Relaxed surfaces of ZnBeSe2 (Pmc21)

Miller indices refer to the conventional cell with roughly a = 3.8 Å, b = 26.4 Å, c = 6.2 Å. A slab's termination, or an adsorbate's site, needn't be the most stable one. Unless it was free, the lattice is the bulk crystal's, which may come from another functional.

A (010) slab (8 Be, 16 Se and 8 Zn atoms), relaxed in r2SCAN:
32
Lattice="3.8043 0 0 0 6.2791 0 0 0 38.3143" pbc="T T F"
Se 0 0.592 6.745
Zn 0 2.738 7.572
Zn 1.902 0.105 8.15
Se 1.902 3.901 8.364
Se 1.902 0.895 10.53
Be 1.902 3.188 10.482
Se 0 4.042 11.406
Be 0 0.062 11.507
Se 0 0.706 13.662
Zn 0 3.161 13.685
Be 1.902 0.04 14.737
Se 1.902 4.07 14.889
Se 1.902 0.931 16.788
Be 1.902 3.177 16.925
Zn 0 0.015 17.997
Se 0 3.852 17.97
Se 0 0.712 20.345
Zn 0 3.155 20.317
Be 1.902 0.038 21.389
Se 1.902 4.07 21.526
Se 1.902 0.931 23.426
Be 1.902 3.179 23.577
Zn 0 0.021 24.629
Se 0 3.846 24.652
Be 0 3.202 26.807
Se 0 0.903 26.908
Be 1.902 0.048 27.833
Se 1.902 4.035 27.784
Se 1.902 0.762 29.951
Zn 1.902 3.245 30.164
Zn 0 5.877 30.742
Se 0 3.732 31.569

A (100) slab (24 Be, 48 Se and 24 Zn atoms), relaxed in r2SCAN with the first 32 atoms held:
96
Lattice="6.2791 0 0 0 26.6157 0 0 0 23.4508" pbc="T T F"
Zn 0 2.432 10.774
Se 3.856 2.482 10.774
Be 3.164 4.592 10.774
Se 0.879 4.721 10.774
Be 0.01 8.897 10.774
Se 4.039 9.03 10.774
Se 0.9 10.946 10.774
Be 3.147 11.069 10.774
Be 0.008 15.546 10.774
Se 4.04 15.669 10.774
Se 0.9 17.585 10.774
Be 3.149 17.719 10.774
Se 4.018 21.894 10.774
Be 0.024 22.024 10.774
Se 0.717 24.133 10.774
Zn 3.14 24.184 10.774
Se 0.709 1.121 12.676
Zn 3.109 1.201 12.676
Se 4.016 5.534 12.676
Be 0.029 5.681 12.676
Se 0.679 7.827 12.676
Zn 3.138 7.817 12.676
Se 3.823 12.115 12.676
Zn 6.265 12.154 12.676
Se 0.683 14.501 12.676
Zn 3.125 14.461 12.676
Se 3.818 18.789 12.676
Zn 6.277 18.799 12.676
Be 3.168 20.935 12.676
Se 0.877 21.082 12.676
Zn 6.249 25.415 12.676
Se 3.848 25.495 12.676
Se 3.767 2.467 6.689
Se 0.628 24.149 6.689
Se 4.06 8.998 6.81
Se 0.921 10.972 6.821
Se 4.06 15.643 6.821
Se 0.92 17.618 6.81
Se 0.908 4.777 7.043
Se 4.047 21.839 7.043
Zn 6.015 2.745 7.343
Zn 2.875 23.87 7.343
Be 2.942 4.266 7.506
Be 6.099 9.244 7.458
Be 2.963 10.721 7.457
Be 6.102 15.895 7.457
Be 2.96 17.371 7.458
Be 6.081 22.35 7.506
Zn 3.125 1.285 8.72
Zn 6.265 25.33 8.72
Se 0.697 1.097 8.799
Zn 3.18 7.871 8.773
Zn 0.029 12.105 8.773
Zn 3.169 14.51 8.773
Zn 0.041 18.745 8.773
Se 3.836 25.518 8.799
Se 4.027 5.555 8.919
Be 0.064 5.667 8.883
Se 0.695 7.842 8.911
Se 3.84 12.124 8.897
Se 0.701 14.492 8.897
Se 3.835 18.773 8.911
Be 3.203 20.949 8.883
Se 0.888 21.06 8.919
Se 0.886 4.634 14.502
Se 4.026 21.981 14.502
Be 3.202 4.557 14.581
Be 0.007 8.864 14.602
Se 4.029 9.04 14.605
Se 0.886 10.935 14.615
Be 3.147 11.095 14.61
Be 0.007 15.521 14.61
Se 4.026 15.681 14.615
Se 0.889 17.576 14.605
Be 3.147 17.752 14.602
Be 0.062 22.059 14.581
Zn 0.02 2.314 14.723
Se 3.846 2.391 14.668
Se 0.706 24.225 14.668
Zn 3.16 24.302 14.723
Be 6.062 5.946 15.868
Be 2.923 20.67 15.868
Zn 2.904 7.471 16.026
Zn 6.01 12.482 16.041
Zn 2.871 14.134 16.041
Zn 6.043 19.144 16.026
Zn 2.865 0.808 16.206
Zn 6.004 25.807 16.206
Se 4.047 5.447 16.425
Se 0.907 21.168 16.425
Se 0.615 7.819 16.474
Se 3.76 12.01 16.534
Se 0.62 14.606 16.534
Se 3.754 18.797 16.474
Se 0.643 1.283 16.828
Se 3.783 25.332 16.828

A (140) slab (32 Be, 64 Se and 32 Zn atoms), relaxed in r2SCAN:
128
Lattice="6.2791 0 0 0 30.6588 0 0 0 25.232" pbc="T T F"
Se 3.734 0.95 6.646
Se 3.743 5.071 6.847
Se 4.036 12.587 6.993
Se 3.739 16.169 7.006
Se 4.045 8.559 7.125
Se 4.04 20.259 7.064
Se 3.74 23.861 7.14
Se 4.035 27.438 7.084
Zn 5.919 0.897 7.396
Zn 5.953 5.003 7.547
Zn 5.974 16.232 7.602
Be 6.018 12.436 7.684
Be 6.024 20.115 7.742
Zn 6.002 23.893 7.654
Be 6.034 27.589 7.704
Be 6.033 8.676 7.799
Zn 3.231 2.966 7.937
Zn 3.253 29.585 7.915
Se 0.755 2.922 8.048
Se 0.761 29.499 7.952
Zn 3.278 10.609 8.144
Se 0.927 14.224 8.067
Be 3.252 14.32 8.143
Se 0.936 21.887 8.134
Be 3.283 6.773 8.196
Zn 3.259 18.249 8.158
Be 3.261 21.989 8.232
Se 0.739 10.566 8.287
Se 0.748 18.266 8.34
Be 3.279 25.705 8.272
Se 0.913 6.904 8.372
Se 0.915 25.852 8.378
Se 3.876 3.084 10.342
Zn 0.02 29.623 10.319
Se 3.885 29.699 10.3
Zn 0.031 3.043 10.41
Se 4.056 6.654 10.363
Zn 0.029 14.33 10.392
Se 3.863 14.281 10.356
Se 4.064 25.626 10.424
Be 0.061 6.793 10.494
Be 0.043 10.557 10.485
Se 4.076 10.684 10.481
Be 0.041 18.228 10.509
Se 4.077 18.34 10.494
Zn 0.044 22.014 10.464
Se 3.86 21.987 10.454
Be 0.062 25.745 10.501
Zn 3.196 27.669 11.447
Se 0.76 0.98 11.456
Zn 3.177 1.05 11.452
Be 3.216 4.891 11.481
Se 0.726 8.67 11.533
Zn 3.19 8.655 11.479
Se 0.946 12.349 11.457
Be 3.201 12.449 11.499
Zn 3.183 16.326 11.509
Se 0.947 20.008 11.489
Be 3.205 20.111 11.529
Be 3.223 23.852 11.539
Se 0.761 27.617 11.464
Se 0.926 5.009 11.579
Se 0.734 16.357 11.567
Se 0.926 23.986 11.631
Se 4.065 4.785 13.601
Be 0.083 4.918 13.693
Be 0.066 8.659 13.703
Se 4.087 8.763 13.743
Zn 0.043 12.445 13.723
Se 3.874 12.413 13.665
Be 0.061 16.322 13.733
Se 3.866 20.101 13.699
Se 4.065 23.762 13.653
Zn 0.057 1.102 13.785
Se 3.9 1.153 13.768
Se 4.086 16.422 13.775
Zn 0.051 20.116 13.753
Be 0.077 23.88 13.751
Zn 0.038 27.721 13.78
Se 3.899 27.791 13.776
Be 3.201 3.025 14.731
Se 0.937 10.431 14.738
Be 3.181 10.543 14.723
Be 3.183 18.213 14.747
Be 3.2 21.978 14.738
Se 0.924 3.144 14.808
Se 0.721 6.784 14.778
Zn 3.184 6.757 14.768
Zn 3.169 14.441 14.84
Se 0.936 18.086 14.751
Zn 3.17 25.727 14.822
Se 0.723 14.49 14.876
Se 0.916 22.117 14.869
Se 0.737 25.686 14.89
Se 0.746 29.73 14.932
Zn 3.16 29.806 14.913
Se 4.055 2.918 16.854
Se 3.887 10.504 16.892
Se 3.878 18.204 16.945
Se 4.052 21.866 16.86
Be 0.139 3.065 16.96
Be 0.122 6.782 17
Be 0.143 21.998 17.036
Se 4.075 6.884 17.098
Zn 0.12 10.522 17.074
Be 0.113 14.451 17.089
Zn 0.138 18.162 17.088
Se 4.067 14.547 17.165
Se 3.894 25.849 17.184
Zn 0.092 25.805 17.295
Zn 0.114 29.844 17.317
Se 3.901 29.93 17.28
Be 2.894 20.094 17.433
Be 2.894 1.181 17.528
Be 2.884 8.655 17.49
Be 2.879 16.334 17.548
Zn 2.862 4.877 17.578
Zn 2.835 12.538 17.63
Zn 2.813 23.768 17.685
Zn 2.779 27.873 17.836
Se 0.896 1.332 18.148
Se 0.601 4.909 18.092
Se 0.905 20.212 18.107
Se 0.9 8.511 18.168
Se 0.6 12.602 18.226
Se 0.896 16.184 18.239
Se 0.604 23.7 18.385
Se 0.595 27.82 18.586

A (110) slab (24 Be, 48 Se and 24 Zn atoms), relaxed in r2SCAN with the first 36 atoms held:
96
Lattice="6.2791 0 0 0 26.8862 0 0 0 25.0792" pbc="T T F"
Be 3.168 21.262 10.556
Se 0.877 21.408 10.577
Be 0.01 9.076 10.736
Se 4.039 9.209 10.755
Se 0.9 11.105 11.026
Be 3.147 11.227 11.043
Zn 6.249 25.697 11.19
Se 3.848 25.777 11.202
Se 0.709 1.109 11.519
Zn 3.109 1.189 11.53
Be 0.008 15.659 11.677
Se 4.04 15.781 11.694
Se 0.9 17.677 11.965
Be 3.149 17.81 11.984
Se 4.016 5.478 12.143
Be 0.029 5.624 12.164
Se 0.679 7.748 12.468
Zn 3.138 7.738 12.466
Se 4.018 21.943 12.575
Be 0.024 22.071 12.593
Se 0.717 24.16 12.892
Zn 3.14 24.209 12.899
Se 3.823 11.993 13.074
Zn 6.265 12.032 13.08
Zn 3.125 14.316 13.406
Se 0.683 14.355 13.412
Zn 0 2.139 13.587
Se 3.856 2.188 13.594
Be 3.164 4.276 13.893
Se 0.879 4.405 13.911
Se 3.818 18.6 14.019
Zn 6.277 18.61 14.02
Be 3.168 20.724 14.322
Se 0.877 20.87 14.343
Be 0.01 8.538 14.502
Se 4.039 8.67 14.521
Se 4.039 9.698 6.843
Se 0.909 11.642 7.133
Se 3.746 26.168 7.115
Se 0.629 1.824 7.455
Be 6.067 9.853 7.518
Be 2.952 11.313 7.729
Se 4.056 16.311 7.778
Zn 5.958 26.569 7.781
Zn 2.852 1.274 8.02
Se 0.915 18.267 8.046
Se 4.024 5.961 8.41
Be 6.098 16.47 8.443
Zn 3.251 8.232 8.623
Be 2.954 17.932 8.649
Se 0.717 8.252 8.73
Se 4.006 22.463 8.876
Be 6.027 6.311 8.993
Se 0.72 24.748 9.015
Zn 3.214 24.749 9.027
Zn 0.02 12.529 9.209
Se 3.833 12.531 9.33
Be 6.016 22.845 9.382
Zn 3.164 14.911 9.55
Zn 0.003 2.59 9.667
Se 3.83 2.675 9.73
Se 0.696 14.875 9.667
Be 3.192 4.828 10.114
Zn 0.04 19.12 10.146
Se 0.877 4.876 10.19
Se 3.829 19.122 10.282
Se 0.893 10.569 14.821
Be 3.154 10.708 14.835
Se 3.837 25.272 15.027
Zn 6.264 25.058 15.083
Se 0.688 0.552 15.351
Zn 3.11 0.731 15.459
Be 0.008 15.086 15.469
Se 4.027 15.241 15.499
Se 0.889 17.118 15.749
Zn 2.849 7.046 15.797
Be 3.146 17.293 15.774
Se 4.033 4.958 15.876
Be 0.108 5.171 15.906
Se 0.582 7.297 16.251
Se 4.031 21.463 16.287
Zn 2.821 23.545 16.305
Be 0.119 21.634 16.384
Zn 6.01 11.88 16.462
Zn 2.872 13.506 16.69
Se 3.762 11.331 16.873
Zn 6.009 1.992 17.017
Se 0.597 23.711 16.968
Be 2.911 3.495 17.083
Se 0.623 13.911 17.248
Zn 6.041 18.462 17.38
Be 2.9 19.979 17.447
Se 3.762 1.61 17.633
Se 0.892 3.963 17.603
Se 3.753 18.051 17.777
Se 0.898 20.403 18.068

A (1 12 0) slab (48 Be, 96 Se and 48 Zn atoms), relaxed in r2SCAN with the first 64 atoms held:
192
Lattice="6.2791 0 0 0 52.8439 0 0 0 24.0136" pbc="T T F"
Se 4.018 45.536 10.802
Se 0.717 49.95 10.82
Se 0.9 23.589 10.925
Se 0.9 36.793 10.912
Be 3.168 43.41 10.931
Be 0.024 45.601 10.914
Zn 3.14 49.976 10.864
Se 4.016 12.647 11.039
Be 3.147 23.651 11.031
Se 3.823 25.821 10.976
Zn 6.265 25.841 11.01
Be 3.149 36.86 11.027
Se 3.818 39.042 10.993
Zn 6.277 39.047 11.002
Zn 6.249 52.239 10.969
Se 3.848 52.279 11.039
Se 0.709 3.851 11.059
Zn 3.109 3.892 11.128
Se 0.679 17.088 11.104
Zn 3.138 17.083 11.095
Be 0.01 19.27 11.07
Se 0.683 30.31 11.122
Zn 3.125 30.29 11.087
Be 0.008 32.479 11.066
Se 0.877 43.484 11.058
Zn 0 6.155 11.234
Be 3.164 10.529 11.183
Be 0.029 12.721 11.166
Se 4.039 19.338 11.186
Se 4.04 32.541 11.173
Se 3.856 6.18 11.277
Se 0.879 10.594 11.295
Se 4.018 42.25 12.718
Se 0.717 46.664 12.736
Se 0.9 20.303 12.841
Se 0.9 33.506 12.828
Be 3.168 40.123 12.847
Be 0.024 42.315 12.83
Zn 3.14 46.689 12.78
Be 3.147 20.365 12.947
Se 3.823 22.534 12.892
Zn 6.265 22.554 12.926
Be 3.149 33.574 12.943
Se 3.818 35.755 12.909
Zn 6.277 35.761 12.918
Zn 6.249 48.952 12.885
Se 0.709 0.564 12.975
Zn 3.109 0.605 13.044
Se 4.016 9.36 12.955
Se 0.679 13.802 13.02
Zn 3.138 13.797 13.011
Be 0.01 15.984 12.986
Se 0.683 27.023 13.038
Zn 3.125 27.003 13.003
Be 0.008 29.193 12.982
Se 0.877 40.197 12.974
Se 3.848 48.993 12.955
Zn 0 2.868 13.15
Be 3.164 7.243 13.099
Be 0.029 9.434 13.082
Se 4.039 16.051 13.102
Se 4.04 29.255 13.089
Se 3.856 2.894 13.193
Se 0.879 7.308 13.211
Se 0.643 3.798 6.799
Se 0.902 43.307 6.923
Se 3.781 6.411 6.954
Se 0.623 10.464 7.004
Se 0.897 30.141 6.97
Se 3.764 32.372 7.069
Se 3.76 45.577 7.105
Se 4.043 51.959 7.059
Se 3.768 13.053 7.198
Se 4.044 19.051 7.215
Se 0.61 23.566 7.216
Se 4.044 26.024 7.204
Se 0.612 36.769 7.196
Se 4.045 39.24 7.207
Se 0.896 49.911 7.219
Zn 2.83 4.322 7.487
Zn 5.986 5.834 7.53
Se 0.9 17.012 7.459
Zn 6.042 32.103 7.607
Be 2.876 43.696 7.648
Zn 6.06 45.277 7.565
Zn 2.818 10.959 7.679
Zn 6.005 12.522 7.735
Zn 2.878 24.032 7.693
Be 6.05 25.477 7.746
Be 2.881 30.513 7.666
Zn 2.874 37.247 7.687
Be 6.053 38.679 7.726
Be 2.991 50.191 7.674
Be 6.094 51.724 7.651
Be 3.002 17.3 7.878
Be 6.086 18.824 7.862
Se 0.71 0.448 8.865
Zn 3.151 0.425 8.898
Zn 6.263 2.803 8.908
Se 4.03 48.726 8.929
Se 0.894 26.885 8.984
Be 3.174 26.907 9.045
Zn 0.017 29.178 9.008
Se 0.898 40.08 8.963
Zn 0.037 42.375 8.991
Be 3.173 46.605 8.981
Be 0.052 48.849 8.982
Se 3.832 2.79 9.05
Zn 3.16 20.297 9.106
Be 0.005 22.557 9.112
Se 3.826 29.093 9.056
Zn 3.145 33.53 9.11
Be 0.012 35.788 9.11
Be 3.182 40.114 9.055
Se 3.823 42.313 9.085
Se 0.88 46.735 9.146
Se 0.723 7.24 9.185
Zn 3.163 7.223 9.156
Zn 0.029 9.581 9.19
Be 3.186 13.789 9.205
Se 4.04 15.883 9.174
Be 0.07 15.983 9.249
Se 0.686 20.346 9.171
Se 4.019 22.59 9.248
Se 0.691 33.608 9.229
Se 4.026 35.814 9.243
Se 3.853 9.554 9.323
Se 0.88 13.856 9.398
Se 4.02 38.988 14.615
Se 0.714 43.29 14.69
Se 0.886 17.03 14.77
Se 3.83 19.235 14.785
Se 0.88 30.254 14.766
Se 3.825 32.498 14.842
Be 3.21 36.861 14.765
Se 0.9 36.961 14.84
Be 0.047 39.055 14.809
Zn 3.168 43.263 14.823
Se 3.862 45.604 14.828
Se 4.019 6.108 14.867
Se 0.683 10.531 14.929
Be 3.151 17.056 14.903
Zn 0.006 19.314 14.904
Be 3.145 30.286 14.901
Zn 0.02 32.547 14.907
Zn 0.024 45.621 14.858
Be 3.191 3.995 15.031
Be 0.033 6.239 15.032
Zn 3.176 10.469 15.022
Be 0.042 12.73 14.958
Zn 3.156 23.665 15.005
Se 0.687 23.751 14.958
Be 0.034 25.937 14.968
Se 4.033 25.958 15.03
Se 0.692 50.054 14.963
Se 0.89 4.118 15.085
Se 4.037 12.764 15.051
Zn 3.123 50.041 15.105
Zn 0.011 52.419 15.116
Se 3.849 52.396 15.148
Be 6.141 35.544 16.136
Be 2.947 34.02 16.152
Be 6.13 2.653 16.34
Be 2.914 14.165 16.287
Zn 6.014 15.597 16.327
Be 6.021 22.331 16.347
Be 2.911 27.366 16.268
Zn 6.017 28.812 16.32
Zn 2.865 40.322 16.278
Zn 5.957 41.885 16.335
Be 2.955 1.12 16.363
Zn 2.921 7.567 16.448
Be 6.016 9.148 16.365
Zn 2.902 20.741 16.407
Zn 2.846 47.01 16.483
Zn 5.97 48.522 16.526
Se 4.039 35.832 16.554
Se 4.036 2.933 16.794
Se 0.906 13.604 16.807
Se 3.751 16.075 16.817
Se 0.904 26.82 16.809
Se 3.749 29.278 16.798
Se 0.905 33.792 16.798
Se 0.629 39.791 16.816
Se 0.621 7.267 16.909
Se 0.625 20.472 16.945
Se 0.903 0.885 16.954
Se 4.036 22.703 17.044
Se 3.762 42.38 17.01
Se 4.041 9.537 17.091
Se 0.642 46.433 17.059
Se 3.782 49.046 17.215

A (120) slab (24 Be, 48 Se and 24 Zn atoms), relaxed in r2SCAN with the first 40 atoms held:
96
Lattice="6.2791 0 0 0 27.6819 0 0 0 24.6206" pbc="T T F"
Se 0.9 11.047 10.301
Be 3.147 11.166 10.335
Se 0.717 24.772 10.268
Zn 3.14 24.821 10.282
Se 4.016 5.321 10.642
Se 3.818 19.111 10.628
Zn 6.277 19.121 10.631
Be 0.029 5.462 10.683
Be 3.168 21.174 11.218
Se 0.679 7.526 11.273
Zn 3.138 7.516 11.27
Se 0.877 21.315 11.258
Zn 0 1.816 11.619
Se 3.856 1.864 11.633
Be 0.008 15.47 11.566
Se 4.04 15.589 11.599
Se 0.9 17.431 12.126
Be 3.164 3.892 12.212
Se 0.879 4.017 12.248
Be 3.149 17.559 12.163
Zn 6.249 25.481 12.449
Se 3.823 11.648 12.451
Zn 6.265 11.686 12.462
Se 3.848 25.559 12.471
Se 0.709 0.032 13.087
Zn 3.109 0.109 13.109
Se 0.683 13.943 13.107
Zn 3.125 13.904 13.096
Se 4.018 21.574 13.31
Be 0.024 21.698 13.346
Be 0.01 8.031 13.396
Se 4.039 8.16 13.432
Se 0.717 23.727 13.926
Zn 3.14 23.775 13.94
Se 0.9 10.002 13.959
Be 3.147 10.12 13.993
Se 4.016 4.275 14.3
Be 0.029 4.416 14.341
Se 3.818 18.065 14.286
Zn 6.277 18.075 14.288
Se 4.037 6.26 7.025
Se 3.731 20.094 6.976
Zn 6.009 20.326 7.503
Se 0.614 8.573 7.631
Se 3.718 2.816 7.693
Be 6.036 6.616 7.694
Se 0.891 22.372 7.67
Se 4 16.572 7.776
Zn 2.9 8.094 7.958
Be 2.902 21.73 8.062
Zn 5.936 2.945 8.347
Se 0.895 18.42 8.399
Be 3.257 4.807 8.531
Be 5.99 16.618 8.451
Be 3.212 18.517 8.482
Se 0.889 4.989 8.639
Se 3.716 26.503 8.564
Se 3.716 12.619 8.741
Zn 5.934 26.638 9.201
Zn 3.224 1.091 9.327
Zn 5.962 12.823 9.274
Se 0.742 1.086 9.376
Zn 3.228 14.913 9.355
Se 0.717 14.981 9.478
Be 0.013 9.055 9.72
Se 4.027 22.618 9.725
Be 0.055 22.72 9.689
Se 4.033 9.218 9.751
Se 0.684 6.499 14.908
Be 3.191 20.153 14.876
Se 0.878 20.292 14.869
Zn 3.173 6.484 15.035
Be 2.871 2.697 15.288
Be 0.072 14.473 15.262
Se 4.028 14.56 15.328
Be 2.852 16.387 15.298
Zn 0.08 0.693 15.399
Se 3.864 0.769 15.391
Se 0.856 2.968 15.833
Se 0.841 16.453 15.915
Se 3.858 10.596 16.083
Zn 0.089 10.696 16.198
Zn 0.064 24.445 16.242
Se 3.862 24.457 16.203
Zn 2.802 12.742 16.286
Zn 2.76 26.569 16.386
Be 6.055 21.147 16.575
Be 6.078 7.485 16.672
Se 0.567 12.975 16.838
Se 4.032 20.496 16.891
Be 2.92 8.875 17.079
Se 0.561 26.677 17.083
Se 4.041 7.056 17.23
Zn 2.823 22.503 17.159
Se 0.889 8.979 17.748
Se 0.589 22.656 17.849
